Relaxed structures from a DFT study of Ir(CH3C(O)CC(CH3)O)(CO)2 adsorbed on Ir(211)

They can include metastable forms and reference structures, such as a clean host or a free molecule. Learned potentials proposed many of the starting structures, and made any amorphous part.

A slab (C7H6Ir121O4), relaxed in rev-vdW-DF2 with the first 60 atoms held:
138
Lattice="13.643 0 0 -2.7286 13.3674 0 0 0 27.5" pbc="T T F"
Ir 6.822 0 6
Ir -0.273 1.337 6
Ir 6.276 2.674 6
Ir -0.819 4.01 6
Ir 5.73 5.347 6
Ir -1.364 6.684 6
Ir 5.184 8.02 6
Ir -1.91 9.357 6
Ir 4.639 10.694 6
Ir -2.456 12.031 6
Ir 2.183 0.446 6.788
Ir 8.732 1.782 6.788
Ir 1.637 3.119 6.788
Ir 8.186 4.456 6.788
Ir 1.091 5.792 6.788
Ir 7.64 7.129 6.788
Ir 0.546 8.466 6.788
Ir 7.094 9.803 6.788
Ir 0 11.139 6.788
Ir 6.549 12.476 6.788
Ir 11.187 0.891 7.575
Ir 4.093 2.228 7.575
Ir 10.642 3.565 7.575
Ir 3.547 4.901 7.575
Ir 10.096 6.238 7.575
Ir 3.002 7.575 7.575
Ir 9.55 8.912 7.575
Ir 2.456 10.248 7.575
Ir 9.004 11.585 7.575
Ir 1.91 12.922 7.575
Ir 0 0 8.363
Ir 6.549 1.337 8.363
Ir -0.546 2.674 8.363
Ir 6.003 4.01 8.363
Ir -1.091 5.347 8.363
Ir 5.457 6.684 8.363
Ir -1.637 8.02 8.363
Ir 4.912 9.357 8.363
Ir -2.183 10.694 8.363
Ir 4.366 12.031 8.363
Ir 9.004 0.446 9.151
Ir 1.91 1.782 9.151
Ir 8.459 3.119 9.151
Ir 1.364 4.456 9.151
Ir 7.913 5.792 9.151
Ir 0.819 7.129 9.151
Ir 7.367 8.466 9.151
Ir 0.273 9.803 9.151
Ir 6.822 11.139 9.151
Ir -0.273 12.476 9.151
Ir 4.366 0.891 9.938
Ir 10.914 2.228 9.938
Ir 3.82 3.565 9.938
Ir 10.369 4.901 9.938
Ir 3.274 6.238 9.938
Ir 9.823 7.575 9.938
Ir 2.729 8.912 9.938
Ir 9.277 10.248 9.938
Ir 2.183 11.585 9.938
Ir 8.732 12.922 9.938
Ir 13.344 1.333 10.72
Ir 6.25 2.672 10.734
Ir 12.803 4.007 10.725
Ir 5.701 5.355 10.703
Ir 12.255 6.676 10.72
Ir 5.155 8.018 10.713
Ir 11.711 9.352 10.717
Ir 4.614 10.691 10.713
Ir 11.162 12.029 10.718
Ir 4.066 13.364 10.719
Ir 7.606 7.123 11.448
Ir 7.056 9.796 11.448
Ir 2.155 0.449 11.459
Ir 8.695 1.788 11.485
Ir 1.612 3.113 11.466
Ir 8.152 4.44 11.481
Ir 1.064 5.78 11.457
Ir 0.507 8.459 11.456
Ir -0.036 11.141 11.456
Ir 6.517 12.475 11.456
Ir 11.193 0.906 12.276
Ir 4.08 2.257 12.281
Ir 10.63 3.558 12.287
Ir 3.557 4.891 12.282
Ir 10.1 6.228 12.262
Ir 3.005 7.566 12.271
Ir 9.555 8.909 12.252
Ir 2.465 10.251 12.256
Ir 9.007 11.594 12.253
Ir 1.906 12.939 12.274
Ir 0.006 0.002 13.142
Ir 6.574 1.324 13.131
Ir -0.54 2.673 13.138
Ir 6.005 4.027 13.144
Ir 12.52 5.352 13.149
Ir 5.452 6.678 13.125
Ir 11.999 8.017 13.141
Ir 4.904 9.357 13.133
Ir 11.439 10.68 13.131
Ir 4.367 12.027 13.129
Ir 9.01 0.405 13.784
Ir 1.889 1.76 13.787
Ir 1.314 4.468 13.773
Ir 7.877 5.852 13.767
Ir 0.785 7.122 13.776
Ir 7.341 8.469 13.778
Ir 0.244 9.814 13.774
Ir 6.796 11.125 13.779
Ir -0.296 12.466 13.782
Ir 8.425 3.089 14.024
Ir 4.296 0.857 14.52
Ir 10.901 2.176 14.531
Ir 10.259 4.917 14.549
Ir 3.155 6.263 14.505
Ir 9.733 7.589 14.498
Ir 2.608 8.898 14.495
Ir 9.175 10.227 14.494
Ir 2.081 11.552 14.499
Ir 8.66 12.857 14.496
Ir 3.709 3.571 14.675
Ir 6.167 2.545 15.375
C 8.92 3.986 15.924
O 10.489 2.29 16.517
C 3.426 3.8 16.493
O 6.628 4.303 16.542
C 7.8 4.769 16.528
C 6.436 1.335 16.756
C 9.634 3.166 16.887
H 7.385 6.831 16.921
C 8.024 6.029 17.319
H 9.071 6.354 17.283
O 6.646 0.579 17.612
O 3.255 3.925 17.633
C 9.406 3.263 18.365
H 7.709 5.851 18.36
H 8.335 3.175 18.605
H 9.754 4.237 18.744
H 9.96 2.466 18.873

A slab (C7H6Ir121O4), relaxed in rev-vdW-DF2 with the first 60 atoms held:
138
Lattice="13.643 0 0 -2.7286 13.3674 0 0 0 27.5" pbc="T T F"
Ir 6.822 0 6
Ir -0.273 1.337 6
Ir 6.276 2.674 6
Ir -0.819 4.01 6
Ir 5.73 5.347 6
Ir -1.364 6.684 6
Ir 5.184 8.02 6
Ir -1.91 9.357 6
Ir 4.639 10.694 6
Ir -2.456 12.031 6
Ir 2.183 0.446 6.788
Ir 8.732 1.782 6.788
Ir 1.637 3.119 6.788
Ir 8.186 4.456 6.788
Ir 1.091 5.792 6.788
Ir 7.64 7.129 6.788
Ir 0.546 8.466 6.788
Ir 7.094 9.803 6.788
Ir 0 11.139 6.788
Ir 6.549 12.476 6.788
Ir 11.187 0.891 7.575
Ir 4.093 2.228 7.575
Ir 10.642 3.565 7.575
Ir 3.547 4.901 7.575
Ir 10.096 6.238 7.575
Ir 3.002 7.575 7.575
Ir 9.55 8.912 7.575
Ir 2.456 10.248 7.575
Ir 9.004 11.585 7.575
Ir 1.91 12.922 7.575
Ir 0 0 8.363
Ir 6.549 1.337 8.363
Ir -0.546 2.674 8.363
Ir 6.003 4.01 8.363
Ir -1.091 5.347 8.363
Ir 5.457 6.684 8.363
Ir -1.637 8.02 8.363
Ir 4.912 9.357 8.363
Ir -2.183 10.694 8.363
Ir 4.366 12.031 8.363
Ir 9.004 0.446 9.151
Ir 1.91 1.782 9.151
Ir 8.459 3.119 9.151
Ir 1.364 4.456 9.151
Ir 7.913 5.792 9.151
Ir 0.819 7.129 9.151
Ir 7.367 8.466 9.151
Ir 0.273 9.803 9.151
Ir 6.822 11.139 9.151
Ir -0.273 12.476 9.151
Ir 4.366 0.891 9.938
Ir 10.914 2.228 9.938
Ir 3.82 3.565 9.938
Ir 10.369 4.901 9.938
Ir 3.274 6.238 9.938
Ir 9.823 7.575 9.938
Ir 2.729 8.912 9.938
Ir 9.277 10.248 9.938
Ir 2.183 11.585 9.938
Ir 8.732 12.922 9.938
Ir 13.339 1.328 10.73
Ir 6.25 2.67 10.72
Ir 12.796 4.008 10.721
Ir 5.713 5.343 10.716
Ir 12.25 6.691 10.703
Ir 5.161 8.014 10.719
Ir 11.7 9.355 10.722
Ir 4.619 10.687 10.719
Ir 11.157 12.026 10.718
Ir 4.068 13.362 10.72
Ir 2.144 0.438 11.456
Ir 8.699 1.771 11.454
Ir 1.595 3.116 11.473
Ir 8.156 4.449 11.451
Ir 1.048 5.782 11.468
Ir 7.607 7.118 11.459
Ir 0.509 8.462 11.456
Ir 7.067 9.792 11.459
Ir -0.038 11.133 11.454
Ir 6.521 12.471 11.455
Ir 11.181 0.922 12.309
Ir 4.1 2.23 12.259
Ir 10.642 3.553 12.259
Ir 3.539 4.901 12.264
Ir 10.1 6.248 12.27
Ir 3.003 7.578 12.254
Ir 9.562 8.878 12.312
Ir 2.465 10.252 12.258
Ir 9.01 11.58 12.272
Ir 1.912 12.92 12.255
Ir -0.537 2.661 13.132
Ir 6.001 4.012 13.142
Ir -1.092 5.378 13.113
Ir 5.439 6.685 13.144
Ir -1.625 8.024 13.119
Ir 4.914 9.349 13.145
Ir 11.458 10.695 13.14
Ir 4.352 12.021 13.14
Ir 10.912 13.366 13.142
Ir 6.541 1.33 13.15
Ir 8.974 0.425 13.774
Ir 1.915 1.762 13.786
Ir 8.417 3.092 13.761
Ir 1.352 4.454 13.831
Ir 7.878 5.794 13.772
Ir 0.82 7.154 13.784
Ir 7.35 8.453 13.786
Ir 0.259 9.806 13.782
Ir 6.787 11.135 13.778
Ir -0.292 12.47 13.783
Ir 4.275 0.863 14.504
Ir 3.737 3.538 14.504
Ir 10.218 4.86 14.493
Ir 3.195 6.23 14.503
Ir 2.641 8.903 14.503
Ir 9.161 10.245 14.509
Ir 2.085 11.568 14.502
Ir 8.627 12.868 14.509
Ir 10.842 2.203 14.6
Ir 9.783 7.546 14.575
Ir 12.735 4.131 15.506
C 10.744 4.78 16.449
C 0.144 5.379 16.445
O 10.47 7.17 16.518
O 10.192 2.457 16.593
C -0.457 2.662 16.602
C 10.169 3.617 17.118
C 10.81 6.095 17.104
O 0.716 6.055 17.192
O -0.132 1.775 17.264
C 9.432 3.719 18.422
H 8.787 2.842 18.546
H 8.828 4.635 18.466
C 11.339 6.271 18.5
H 12.071 7.092 18.501
H 11.816 5.362 18.882
H 10.519 6.567 19.173
H 10.147 3.745 19.26

A slab (C7H6Ir121O4), relaxed in rev-vdW-DF2 with the first 60 atoms held:
138
Lattice="13.643 0 0 -2.7286 13.3674 0 0 0 27.5" pbc="T T F"
Ir 6.822 0 6
Ir -0.273 1.337 6
Ir 6.276 2.674 6
Ir -0.819 4.01 6
Ir 5.73 5.347 6
Ir -1.364 6.684 6
Ir 5.184 8.02 6
Ir -1.91 9.357 6
Ir 4.639 10.694 6
Ir -2.456 12.031 6
Ir 2.183 0.446 6.788
Ir 8.732 1.782 6.788
Ir 1.637 3.119 6.788
Ir 8.186 4.456 6.788
Ir 1.091 5.792 6.788
Ir 7.64 7.129 6.788
Ir 0.546 8.466 6.788
Ir 7.094 9.803 6.788
Ir 0 11.139 6.788
Ir 6.549 12.476 6.788
Ir 11.187 0.891 7.575
Ir 4.093 2.228 7.575
Ir 10.642 3.565 7.575
Ir 3.547 4.901 7.575
Ir 10.096 6.238 7.575
Ir 3.002 7.575 7.575
Ir 9.55 8.912 7.575
Ir 2.456 10.248 7.575
Ir 9.004 11.585 7.575
Ir 1.91 12.922 7.575
Ir 0 0 8.363
Ir 6.549 1.337 8.363
Ir -0.546 2.674 8.363
Ir 6.003 4.01 8.363
Ir -1.091 5.347 8.363
Ir 5.457 6.684 8.363
Ir -1.637 8.02 8.363
Ir 4.912 9.357 8.363
Ir -2.183 10.694 8.363
Ir 4.366 12.031 8.363
Ir 9.004 0.446 9.151
Ir 1.91 1.782 9.151
Ir 8.459 3.119 9.151
Ir 1.364 4.456 9.151
Ir 7.913 5.792 9.151
Ir 0.819 7.129 9.151
Ir 7.367 8.466 9.151
Ir 0.273 9.803 9.151
Ir 6.822 11.139 9.151
Ir -0.273 12.476 9.151
Ir 4.366 0.891 9.938
Ir 10.914 2.228 9.938
Ir 3.82 3.565 9.938
Ir 10.369 4.901 9.938
Ir 3.274 6.238 9.938
Ir 9.823 7.575 9.938
Ir 2.729 8.912 9.938
Ir 9.277 10.248 9.938
Ir 2.183 11.585 9.938
Ir 8.732 12.922 9.938
Ir 13.343 1.33 10.728
Ir 6.256 2.665 10.717
Ir 12.798 4.002 10.717
Ir 5.71 5.345 10.717
Ir 12.255 6.676 10.713
Ir 5.161 8.017 10.722
Ir 11.715 9.337 10.697
Ir 4.613 10.69 10.719
Ir 11.165 12.028 10.728
Ir 4.072 13.364 10.72
Ir 2.143 0.431 11.476
Ir 8.703 1.774 11.457
Ir 1.601 3.109 11.458
Ir 8.154 4.455 11.457
Ir 1.056 5.783 11.452
Ir 7.603 7.14 11.488
Ir 0.507 8.458 11.46
Ir 7.056 9.784 11.487
Ir -0.044 11.14 11.479
Ir 6.514 12.466 11.452
Ir 8.995 11.582 12.236
Ir 11.2 0.878 12.275
Ir 4.097 2.226 12.254
Ir 10.647 3.581 12.268
Ir 3.551 4.903 12.254
Ir 10.101 6.258 12.273
Ir 3.005 7.572 12.256
Ir 9.553 8.925 12.266
Ir 2.456 10.253 12.255
Ir 1.873 12.917 12.278
Ir 6.531 1.338 13.139
Ir -0.546 2.674 13.137
Ir 6.006 4.01 13.141
Ir 12.55 5.347 13.138
Ir 5.435 6.666 13.124
Ir -1.629 8.023 13.119
Ir 4.898 9.36 13.126
Ir -2.177 10.666 13.113
Ir 0.001 0.007 13.174
Ir 4.36 12.038 13.152
Ir 8.975 0.447 13.778
Ir 1.906 1.807 13.786
Ir 8.44 3.11 13.779
Ir 1.346 4.456 13.782
Ir 7.899 5.786 13.779
Ir 0.805 7.12 13.784
Ir 0.282 9.774 13.786
Ir 6.791 11.155 13.773
Ir 7.32 8.44 13.867
Ir -0.281 12.462 14.055
Ir 4.317 0.929 14.508
Ir 10.809 2.22 14.501
Ir 3.732 3.563 14.502
Ir 10.267 4.884 14.504
Ir 3.179 6.218 14.503
Ir 2.65 8.876 14.505
Ir 9.171 10.243 14.524
Ir 2.162 11.527 14.508
Ir 8.608 12.912 14.523
Ir 9.779 7.56 14.552
Ir 11.007 11.945 15.428
O 7.053 8.38 15.97
C -0.605 12.36 15.996
C 9.36 8.955 16.14
C 8.077 8.582 16.706
O 11.327 10.179 16.773
C 10.384 13.059 16.796
C 10.589 9.164 16.918
O -0.111 12.415 17.063
H -1.519 7.863 17.608
O 12.78 0.383 17.663
H 10.48 7.226 17.898
C 11.096 8.132 17.891
C 7.845 8.463 18.183
H 6.771 8.516 18.395
H 8.219 7.488 18.536
H 8.379 9.248 18.735
H 11.141 8.571 18.9

A slab (C7H6Ir121O4), relaxed in rev-vdW-DF2 with the first 60 atoms held:
138
Lattice="13.643 0 0 -2.7286 13.3674 0 0 0 27.5" pbc="T T F"
Ir 6.822 0 6
Ir -0.273 1.337 6
Ir 6.276 2.674 6
Ir -0.819 4.01 6
Ir 5.73 5.347 6
Ir -1.364 6.684 6
Ir 5.184 8.02 6
Ir -1.91 9.357 6
Ir 4.639 10.694 6
Ir -2.456 12.031 6
Ir 2.183 0.446 6.788
Ir 8.732 1.782 6.788
Ir 1.637 3.119 6.788
Ir 8.186 4.456 6.788
Ir 1.091 5.792 6.788
Ir 7.64 7.129 6.788
Ir 0.546 8.466 6.788
Ir 7.094 9.803 6.788
Ir 0 11.139 6.788
Ir 6.549 12.476 6.788
Ir 11.187 0.891 7.575
Ir 4.093 2.228 7.575
Ir 10.642 3.565 7.575
Ir 3.547 4.901 7.575
Ir 10.096 6.238 7.575
Ir 3.002 7.575 7.575
Ir 9.55 8.912 7.575
Ir 2.456 10.248 7.575
Ir 9.004 11.585 7.575
Ir 1.91 12.922 7.575
Ir 0 0 8.363
Ir 6.549 1.337 8.363
Ir -0.546 2.674 8.363
Ir 6.003 4.01 8.363
Ir -1.091 5.347 8.363
Ir 5.457 6.684 8.363
Ir -1.637 8.02 8.363
Ir 4.912 9.357 8.363
Ir -2.183 10.694 8.363
Ir 4.366 12.031 8.363
Ir 9.004 0.446 9.151
Ir 1.91 1.782 9.151
Ir 8.459 3.119 9.151
Ir 1.364 4.456 9.151
Ir 7.913 5.792 9.151
Ir 0.819 7.129 9.151
Ir 7.367 8.466 9.151
Ir 0.273 9.803 9.151
Ir 6.822 11.139 9.151
Ir -0.273 12.476 9.151
Ir 4.366 0.891 9.938
Ir 10.914 2.228 9.938
Ir 3.82 3.565 9.938
Ir 10.369 4.901 9.938
Ir 3.274 6.238 9.938
Ir 9.823 7.575 9.938
Ir 2.729 8.912 9.938
Ir 9.277 10.248 9.938
Ir 2.183 11.585 9.938
Ir 8.732 12.922 9.938
Ir 13.35 1.329 10.72
Ir 6.247 2.667 10.717
Ir 12.805 4.005 10.718
Ir 5.705 5.337 10.715
Ir 12.254 6.679 10.722
Ir 5.164 8.002 10.7
Ir 11.708 9.352 10.722
Ir 4.611 10.693 10.723
Ir 11.17 12.026 10.718
Ir 4.066 13.362 10.721
Ir 2.155 0.434 11.464
Ir 8.696 1.774 11.455
Ir 1.608 3.117 11.458
Ir 8.15 4.446 11.453
Ir 1.051 5.8 11.489
Ir 7.603 7.121 11.46
Ir 0.51 8.447 11.493
Ir 7.05 9.799 11.472
Ir -0.027 11.128 11.455
Ir 6.503 12.465 11.476
Ir 2.448 10.253 12.245
Ir 11.196 0.891 12.262
Ir 4.098 2.234 12.277
Ir 10.647 3.566 12.258
Ir 3.553 4.919 12.27
Ir 10.099 6.238 12.26
Ir 2.998 7.582 12.261
Ir 9.555 8.914 12.262
Ir 8.995 11.585 12.267
Ir 1.924 12.914 12.266
Ir 13.629 0 13.136
Ir 6.551 1.332 13.134
Ir -0.54 2.668 13.145
Ir 6.003 4.009 13.139
Ir 12.526 5.325 13.125
Ir 5.465 6.678 13.119
Ir 11.995 8.025 13.132
Ir 4.921 9.331 13.099
Ir 11.454 10.702 13.151
Ir 4.37 12.036 13.182
Ir 8.999 0.47 13.787
Ir 1.892 1.773 13.782
Ir 8.441 3.119 13.782
Ir 1.353 4.447 13.782
Ir 7.897 5.784 13.786
Ir 7.367 8.448 13.792
Ir 0.239 9.811 13.777
Ir 6.807 11.119 13.848
Ir -0.282 12.462 13.784
Ir 0.766 7.091 13.872
Ir 4.265 0.889 14.507
Ir 10.822 2.217 14.504
Ir 3.721 3.547 14.503
Ir 10.269 4.882 14.506
Ir 9.733 7.545 14.507
Ir 2.653 8.881 14.486
Ir 9.195 10.219 14.51
Ir 8.638 12.907 14.508
Ir 3.228 6.226 14.556
Ir 2.066 11.585 14.624
Ir 4.521 10.597 15.437
O 0.522 7.093 15.982
C 2.845 7.626 16.137
C 2.675 11.113 16.436
C 5.449 11.768 16.574
C 1.539 7.349 16.711
O 4.792 8.887 16.795
C 4.059 7.869 16.938
O 5.959 12.456 17.35
H 5.575 6.555 17.642
O 2.379 11.033 17.577
C 4.555 6.851 17.93
H 3.923 5.956 17.958
C 1.284 7.444 18.184
H 0.218 7.303 18.392
H 1.608 8.432 18.548
H 1.865 6.683 18.726
H 4.617 7.311 18.928
